Relaxed surfaces of Ti3Tc2Cd (P4/mmm)

Miller indices refer to the conventional cell with roughly a = 3.2 Å, c = 9.8 Å. A slab's termination, or an adsorbate's site, needn't be the most stable one. Unless it was free, the lattice is the bulk crystal's, which may come from another functional.

A (103) slab (4 Cd, 8 Tc and 12 Ti atoms), relaxed in r2SCAN:
24
Lattice="3.1506 0 0 0 13.5856 0 0 0 21.9299" pbc="T T F"
Ti 0 1.831 7.262
Cd 1.575 4.621 7.285
Ti 0 7.387 7.685
Tc 1.575 0.026 7.815
Tc 1.575 9.341 7.793
Ti 0 11.411 7.871
Cd 1.575 2.507 9.624
Ti 0 0.001 9.843
Ti 0 4.979 9.785
Tc 1.575 7.055 9.771
Ti 0 9.25 9.969
Tc 1.575 11.451 10.039
Tc 1.575 4.76 11.891
Ti 0 6.961 11.961
Ti 0 2.625 12.087
Ti 0 11.232 12.145
Tc 1.575 9.156 12.158
Cd 1.575 0.119 12.306
Tc 1.575 2.6 14.115
Ti 0 4.8 14.058
Tc 1.575 6.87 14.137
Ti 0 8.825 14.245
Cd 1.575 11.59 14.645
Ti 0 0.795 14.668

A (103) slab with F added as an adsorbate (8 Cd, 1 F, 16 Tc and 24 Ti atoms), relaxed in r2SCAN with the first 24 atoms held:
49
Lattice="6.3012 0 0 0 13.5856 0 0 0 21.9299" pbc="T T F"
Ti 0 1.831 6.012
Ti 3.151 1.831 6.012
Cd 1.575 4.621 6.035
Cd 4.726 4.621 6.035
Ti 0 7.387 6.435
Ti 3.151 7.387 6.435
Tc 1.575 9.341 6.543
Tc 4.726 9.341 6.543
Tc 1.575 0.026 6.565
Tc 4.726 0.026 6.565
Ti 0 11.411 6.621
Ti 3.151 11.411 6.621
Cd 1.575 2.507 8.374
Cd 4.726 2.507 8.374
Ti 0 4.979 8.535
Ti 3.151 4.979 8.535
Tc 1.575 7.055 8.521
Tc 4.726 7.055 8.521
Ti 0 0.001 8.593
Ti 3.151 0.001 8.593
Ti 0 9.25 8.719
Ti 3.151 9.25 8.719
Tc 1.575 11.451 8.789
Tc 4.726 11.451 8.789
Tc 1.575 4.761 10.632
Tc 4.726 4.769 10.638
Ti 0.001 6.961 10.701
Ti 3.149 6.961 10.701
Ti 3.154 2.608 10.848
Ti 6.298 2.608 10.848
Tc 1.575 9.154 10.905
Tc 4.726 9.153 10.907
Ti 3.155 11.234 10.888
Ti 6.297 11.234 10.888
Cd 1.575 0.115 11.085
Cd 4.726 0.116 11.058
Tc 4.726 2.572 12.849
Tc 1.575 2.698 12.811
Ti 0.007 4.813 12.793
Ti 3.143 4.813 12.793
Tc 1.575 6.884 12.89
Tc 4.726 6.862 12.898
Ti 3.152 8.817 12.994
Ti 6.3 8.817 12.994
Cd 1.575 11.454 13.342
Ti 3.184 0.732 13.447
Ti 6.268 0.732 13.446
Cd 4.726 11.611 13.394
F 1.576 1.142 14.628

A (103) slab with F added as an adsorbate (8 Cd, 1 F, 16 Tc and 24 Ti atoms), relaxed in r2SCAN with the first 24 atoms held:
49
Lattice="6.3012 0 0 0 13.5856 0 0 0 21.9299" pbc="T T F"
Ti 0 1.831 6.012
Ti 3.151 1.831 6.012
Cd 1.575 4.621 6.035
Cd 4.726 4.621 6.035
Ti 0 7.387 6.435
Ti 3.151 7.387 6.435
Tc 1.575 9.341 6.543
Tc 4.726 9.341 6.543
Tc 1.575 0.026 6.565
Tc 4.726 0.026 6.565
Ti 0 11.411 6.621
Ti 3.151 11.411 6.621
Cd 1.575 2.507 8.374
Cd 4.726 2.507 8.374
Ti 0 4.979 8.535
Ti 3.151 4.979 8.535
Tc 1.575 7.055 8.521
Tc 4.726 7.055 8.521
Ti 0 0.001 8.593
Ti 3.151 0.001 8.593
Ti 0 9.25 8.719
Ti 3.151 9.25 8.719
Tc 1.575 11.451 8.789
Tc 4.726 11.451 8.789
Tc 1.575 4.762 10.643
Tc 4.726 4.763 10.672
Ti 0.003 6.962 10.719
Ti 3.148 6.962 10.719
Ti 0.007 2.619 10.857
Ti 3.144 2.619 10.857
Tc 1.575 9.156 10.906
Tc 4.726 9.163 10.897
Ti 3.151 11.241 10.884
Ti 6.3 11.241 10.884
Cd 1.575 0.115 11.041
Cd 4.726 0.136 11.045
Tc 1.575 2.567 12.837
Ti 0.03 4.811 12.827
Ti 3.121 4.811 12.827
Tc 4.726 2.48 12.906
Tc 1.575 6.862 12.878
Tc 4.726 6.973 12.897
Ti 3.169 8.859 12.984
Ti 6.283 8.859 12.984
Ti 3.166 0.703 13.401
Ti 6.286 0.703 13.401
Cd 1.575 11.569 13.383
Cd 4.726 11.563 13.383
F 4.726 4.444 14.112

A (103) slab with F added as an adsorbate (8 Cd, 1 F, 16 Tc and 24 Ti atoms), relaxed in r2SCAN with the first 24 atoms held:
49
Lattice="6.3012 0 0 0 13.5856 0 0 0 21.9299" pbc="T T F"
Ti 0 1.831 6.012
Ti 3.151 1.831 6.012
Cd 1.575 4.621 6.035
Cd 4.726 4.621 6.035
Ti 0 7.387 6.435
Ti 3.151 7.387 6.435
Tc 1.575 9.341 6.543
Tc 4.726 9.341 6.543
Tc 1.575 0.026 6.565
Tc 4.726 0.026 6.565
Ti 0 11.411 6.621
Ti 3.151 11.411 6.621
Cd 1.575 2.507 8.374
Cd 4.726 2.507 8.374
Ti 0 4.979 8.535
Ti 3.151 4.979 8.535
Tc 1.575 7.055 8.521
Tc 4.726 7.055 8.521
Ti 0 0.001 8.593
Ti 3.151 0.001 8.593
Ti 0 9.25 8.719
Ti 3.151 9.25 8.719
Tc 1.575 11.451 8.789
Tc 4.726 11.451 8.789
Tc 1.576 4.771 10.629
Tc 4.725 4.771 10.629
Ti 0 6.96 10.705
Ti 3.151 6.959 10.7
Ti 0 2.577 10.839
Ti 3.151 2.606 10.84
Tc 1.574 9.148 10.904
Tc 4.727 9.148 10.904
Ti 0 11.229 10.882
Ti 3.151 11.216 10.896
Cd 1.583 0.104 11.1
Cd 4.718 0.104 11.1
Tc 1.59 2.583 12.789
Tc 4.711 2.583 12.789
Ti 0 4.776 12.782
Ti 3.151 4.81 12.778
Tc 1.569 6.865 12.889
Tc 4.732 6.865 12.889
Ti 0 8.819 13
Ti 3.151 8.803 12.999
Ti 0 0.779 13.428
Cd 1.567 11.513 13.36
Cd 4.734 11.513 13.36
Ti 3.151 0.695 13.721
F 3.151 0.614 15.499
